Relaxed structures: F-43m GaN(111)A on P-3m1 SnS2(0001)

4 cells of GaN(111)A on 3 of SnS2(0001), with [1-10] along [1-100]; the film is strained by −0.2% and −0.2% in the plane and +0.2% along its normal. The learned potential PET-MAD placed the film on the substrate, for up to three pairs of terminations. DFT then relaxed up to 6 Å on each side of the interface, with the rest of the substrate held and the rest of the film rigid, and the same atoms of each slab alone.

The interface (36 Ga, 36 N, 24 S and 12 Sn atoms), relaxed in r2SCAN+rVV10:
108
Lattice="0 6.3461 0 -5.4959 -3.1731 0 0 0 57.6" pbc="T T F"
S -3.662 -2.113 6.638
S -5.494 1.06 6.638
S -1.83 1.06 6.638
Sn -5.494 -3.17 8.102
Sn -3.662 0.003 8.102
Sn -1.83 3.176 8.102
S -1.832 -1.055 9.566
S -3.664 2.118 9.566
S 0 2.118 9.566
S -3.664 -2.115 12.563
S -1.832 1.058 12.563
S 0 4.231 12.563
Sn -3.664 0 14.027
Sn 0 0 14.027
Sn -1.832 3.173 14.027
S -1.832 -1.058 15.49
S -3.664 2.115 15.49
S 0 2.115 15.49
S -3.664 -2.115 18.491
S -1.832 1.058 18.491
S 0 4.231 18.491
Sn -3.664 0 19.955
Sn 0 0 19.955
Sn -1.832 3.173 19.955
S -1.832 -1.058 21.419
S -3.664 2.115 21.419
S 0 2.115 21.419
S -2.078 1.27 24.473
S 0 3.765 24.53
S -3.28 4.365 24.525
Sn -5.487 3.101 25.469
Sn -3.569 0.022 25.976
Sn -1.832 3.149 26.099
S -1.739 -0.851 27.532
S -3.914 2.005 27.478
S -4.959 -1.4 27.599
N -0.927 2.527 27.856
Ga -1.352 -0.167 29.724
Ga -4.05 1.509 29.715
Ga -1.301 3.023 29.669
Ga -4.111 -1.669 29.772
N -3.134 3.108 30.338
N -0.386 4.615 30.348
N -3.177 -0.089 30.379
N -0.447 1.416 30.41
Ga -3.167 -0.105 32.334
Ga -0.424 1.451 32.34
Ga -3.149 3.074 32.311
Ga -0.402 4.633 32.308
N -4.999 -0.129 32.961
N -2.255 1.481 32.964
N -4.981 3.045 32.958
N -2.235 4.656 32.954
Ga -4.992 -0.116 34.911
Ga -2.244 1.47 34.911
Ga -4.992 3.057 34.911
Ga -2.244 4.644 34.911
N -4.076 -1.703 35.564
N -1.329 -0.116 35.564
N -4.076 1.47 35.564
N -1.329 3.057 35.564
Ga -4.076 -1.703 37.512
Ga -1.328 -0.116 37.512
Ga -4.076 1.47 37.512
Ga -1.328 3.057 37.512
N -3.16 -0.116 38.164
N -0.413 1.47 38.164
N -3.16 3.057 38.164
N -0.413 4.644 38.164
Ga -3.16 -0.116 40.112
Ga -0.412 1.47 40.112
Ga -3.16 3.057 40.112
Ga -0.412 4.644 40.112
N -4.992 -0.116 40.765
N -2.244 1.47 40.765
N -4.992 3.057 40.765
N -2.244 4.644 40.765
Ga -4.992 -0.116 42.712
Ga -2.244 1.47 42.712
Ga -4.992 3.057 42.712
Ga -2.244 4.644 42.712
N -4.076 -1.703 43.365
N -1.329 -0.116 43.365
N -4.076 1.47 43.365
N -1.329 3.057 43.365
Ga -4.076 -1.703 45.313
Ga -1.328 -0.116 45.313
Ga -4.076 1.47 45.313
Ga -1.328 3.057 45.313
N -3.16 -0.116 45.965
N -0.413 1.47 45.965
N -3.16 3.057 45.965
N -0.413 4.644 45.965
Ga -3.181 -0.116 47.917
Ga -0.401 1.488 47.916
Ga -3.161 3.055 47.887
Ga -0.402 4.624 47.917
N -4.993 -0.117 48.539
N -2.234 1.453 48.558
N -5.013 3.056 48.559
N -2.236 4.66 48.559
Ga -2.366 1.681 50.491
Ga -4.74 3.054 50.489
Ga -2.37 4.421 50.488
Ga -4.99 -0.117 50.559
N -4.093 -1.677 51.109
N -4.089 1.442 51.107
N -1.296 3.054 51.107

The strained slab of F-43m GaN(111)A alone (36 Ga and 36 N atoms), relaxed in r2SCAN+rVV10:
72
Lattice="0 6.3461 0 -5.4959 -3.1731 0 0 0 35.84" pbc="T T F"
N -2.257 1.437 6.578
Ga -1.44 0.022 7.686
Ga -3.891 1.437 7.686
Ga -1.44 2.852 7.686
N -0.425 4.611 8.121
Ga -4.089 -1.736 8.29
N -3.185 -0.169 8.592
N -0.403 1.438 8.592
N -3.185 3.043 8.592
Ga -0.426 4.611 10.276
Ga -3.17 -0.142 10.509
Ga -0.433 1.438 10.509
Ga -3.17 3.018 10.509
N -5.023 -0.119 11.091
N -2.258 1.438 11.124
N -5.023 2.995 11.091
N -2.224 4.611 11.091
Ga -5.006 -0.148 13.047
Ga -2.259 1.439 13.047
Ga -5.006 3.026 13.047
Ga -2.259 4.612 13.047
N -4.091 -1.734 13.699
N -1.343 -0.148 13.699
N -4.091 1.439 13.699
N -1.343 3.026 13.699
Ga -4.09 -1.734 15.647
Ga -1.343 -0.148 15.647
Ga -4.09 1.439 15.647
Ga -1.343 3.026 15.647
N -3.175 -0.148 16.3
N -0.427 1.439 16.3
N -3.175 3.026 16.3
N -0.427 4.612 16.3
Ga -3.175 -0.148 18.247
Ga -0.426 1.439 18.247
Ga -3.175 3.026 18.247
Ga -0.426 4.612 18.247
N -5.007 -0.148 18.9
N -2.259 1.439 18.9
N -5.007 3.026 18.9
N -2.259 4.612 18.9
Ga -5.006 -0.148 20.848
Ga -2.259 1.439 20.848
Ga -5.006 3.026 20.848
Ga -2.259 4.612 20.848
N -4.091 -1.734 21.5
N -1.343 -0.148 21.5
N -4.091 1.439 21.5
N -1.343 3.026 21.5
Ga -4.09 -1.734 23.448
Ga -1.343 -0.148 23.448
Ga -4.09 1.439 23.448
Ga -1.343 3.026 23.448
N -3.175 -0.148 24.101
N -0.427 1.439 24.101
N -3.175 3.026 24.101
N -0.427 4.612 24.101
Ga -3.175 3.024 26.022
Ga -3.196 -0.147 26.052
Ga -0.416 1.456 26.052
Ga -0.416 4.593 26.052
N -5.007 -0.149 26.674
N -2.249 1.421 26.694
N -5.028 3.024 26.695
N -2.25 4.628 26.694
Ga -2.38 1.65 28.626
Ga -4.754 3.023 28.625
Ga -2.385 4.389 28.624
Ga -5.005 -0.148 28.694
N -4.107 -1.709 29.245
N -4.104 1.41 29.242
N -1.31 3.022 29.243

The interface (36 Ga, 36 N, 24 S and 12 Sn atoms), relaxed in r2SCAN+rVV10:
108
Lattice="0 6.3461 0 -5.4959 -3.1731 0 0 0 60.48" pbc="T T F"
S -3.662 -2.113 7.077
S -5.494 1.06 7.077
S -1.83 1.06 7.077
Sn -5.494 -3.17 8.542
Sn -3.662 0.003 8.542
Sn -1.83 3.176 8.542
S -1.832 -1.055 10.005
S -3.664 2.118 10.005
S 0 2.118 10.005
S -3.664 -2.115 13.002
S -1.832 1.058 13.002
S 0 4.231 13.002
Sn -3.664 0 14.466
Sn 0 0 14.466
Sn -1.832 3.173 14.466
S -1.832 -1.058 15.93
S -3.664 2.115 15.93
S 0 2.115 15.93
S -3.664 -2.115 18.93
S -1.832 1.058 18.93
S 0 4.231 18.93
Sn -3.664 0 20.394
Sn 0 0 20.394
Sn -1.832 3.173 20.394
S -1.832 -1.058 21.858
S -3.664 2.115 21.858
S 0 2.115 21.858
S -1.841 1.057 24.822
S -3.661 4.219 24.822
S -0.008 4.213 24.821
Sn -0.006 6.335 26.225
Sn -3.669 -0.01 26.335
Sn -1.836 3.164 26.254
S -0.116 2.012 27.797
S -3.69 2.247 27.796
S -1.705 5.229 27.799
Ga -0.85 1.637 30.235
Ga -3.651 3.059 30.234
Ga -1.018 4.774 30.235
N -2.654 1.568 30.733
N -0.055 3.246 30.734
N -2.809 4.657 30.733
N -0.008 6.33 30.689
Ga -2.733 1.549 32.653
Ga -0.001 3.187 32.654
Ga -2.785 4.734 32.653
Ga -0.007 6.33 32.708
N -4.608 -1.591 33.318
N -1.84 -0.04 33.318
N -4.567 1.582 33.318
N -1.839 3.157 33.344
Ga -4.587 -1.603 35.267
Ga -1.839 -0.017 35.267
Ga -4.587 1.57 35.267
Ga -1.839 3.156 35.267
N -3.672 -0.017 35.92
N -0.924 1.57 35.92
N -3.672 3.156 35.92
N -0.924 4.743 35.92
Ga -3.671 -0.017 37.867
Ga -0.923 1.57 37.867
Ga -3.671 3.156 37.867
Ga -0.923 4.743 37.867
N -2.756 1.57 38.52
N -0.008 3.156 38.52
N -2.756 4.743 38.52
N -0.008 6.329 38.52
Ga -2.755 1.57 40.468
Ga -0.007 3.156 40.468
Ga -2.755 4.743 40.468
Ga -0.007 6.329 40.468
N -4.588 -1.603 41.121
N -1.84 -0.017 41.121
N -4.588 1.57 41.121
N -1.84 3.156 41.121
Ga -4.587 -1.603 43.068
Ga -1.839 -0.017 43.068
Ga -4.587 1.57 43.068
Ga -1.839 3.156 43.068
N -3.672 -0.017 43.721
N -0.924 1.57 43.721
N -3.672 3.156 43.721
N -0.924 4.743 43.721
Ga -3.671 -0.017 45.668
Ga -0.923 1.57 45.668
Ga -3.671 3.156 45.668
Ga -0.923 4.743 45.668
N -2.756 1.57 46.321
N -0.008 3.156 46.321
N -2.756 4.743 46.321
N -0.008 6.329 46.321
Ga -2.752 1.563 48.289
Ga -0.007 3.155 48.289
Ga -2.752 4.747 48.289
Ga -0.013 6.328 48.289
N -4.585 -1.611 48.891
N -1.84 -0.019 48.892
N -4.584 1.574 48.893
N -1.847 3.154 48.89
Ga -4.604 -1.58 50.898
Ga -4.605 1.54 50.901
Ga -1.809 3.153 50.895
Ga -1.843 -0.02 50.958
N -3.674 -0.02 51.37
N -0.927 1.565 51.369
N -0.928 4.74 51.369
N -3.672 3.153 51.489
Ga -3.641 3.175 53.418

The strained slab of F-43m GaN(111)A alone (36 Ga and 36 N atoms), relaxed in r2SCAN+rVV10:
72
Lattice="0 6.3461 0 -5.4959 -3.1731 0 0 0 38.4" pbc="T T F"
Ga -0.955 1.619 7.695
Ga -3.612 3.153 7.694
Ga -0.953 4.69 7.694
N -2.771 -1.581 7.983
N -5.475 -0.019 7.983
N -2.772 1.541 7.983
N -0.008 6.328 7.974
Ga -2.765 -1.591 9.932
Ga -5.489 -0.018 9.933
Ga -2.765 1.554 9.932
Ga -0.009 6.328 10.034
N -4.588 -1.602 10.608
N -1.843 -0.018 10.608
N -4.588 1.566 10.608
N -1.841 3.155 10.629
Ga -4.589 -1.604 12.56
Ga -1.841 -0.017 12.56
Ga -4.589 1.569 12.56
Ga -1.841 3.156 12.56
N -3.674 -0.017 13.213
N -0.926 1.569 13.213
N -3.674 3.156 13.213
N -0.926 4.742 13.213
Ga -3.673 -0.017 15.161
Ga -0.925 1.569 15.161
Ga -3.673 3.156 15.161
Ga -0.925 4.742 15.161
N -2.758 1.569 15.814
N -0.01 3.156 15.814
N -2.758 4.742 15.814
N -0.01 6.329 15.814
Ga -2.757 1.569 17.761
Ga -0.009 3.156 17.761
Ga -2.757 4.742 17.761
Ga -0.009 6.329 17.761
N -4.59 -1.604 18.414
N -1.842 -0.017 18.414
N -4.59 1.569 18.414
N -1.842 3.156 18.414
Ga -4.589 -1.604 20.361
Ga -1.841 -0.017 20.361
Ga -4.589 1.569 20.361
Ga -1.841 3.156 20.361
N -3.674 -0.017 21.014
N -0.926 1.569 21.014
N -3.674 3.156 21.014
N -0.926 4.742 21.014
Ga -3.673 -0.017 22.962
Ga -0.925 1.569 22.962
Ga -3.673 3.156 22.962
Ga -0.925 4.742 22.962
N -2.758 1.569 23.615
N -0.01 3.156 23.615
N -2.758 4.742 23.615
N -0.01 6.329 23.615
Ga -2.754 1.562 25.582
Ga -0.009 3.154 25.583
Ga -2.754 4.746 25.582
Ga -0.015 6.327 25.582
N -4.587 -1.612 26.185
N -1.842 -0.019 26.186
N -4.586 1.574 26.186
N -1.849 3.154 26.184
Ga -4.606 -1.58 28.192
Ga -4.607 1.54 28.194
Ga -1.811 3.152 28.189
Ga -1.845 -0.021 28.252
N -3.676 -0.021 28.663
N -0.929 1.564 28.663
N -0.93 4.74 28.663
N -3.674 3.152 28.782
Ga -3.643 3.175 30.711
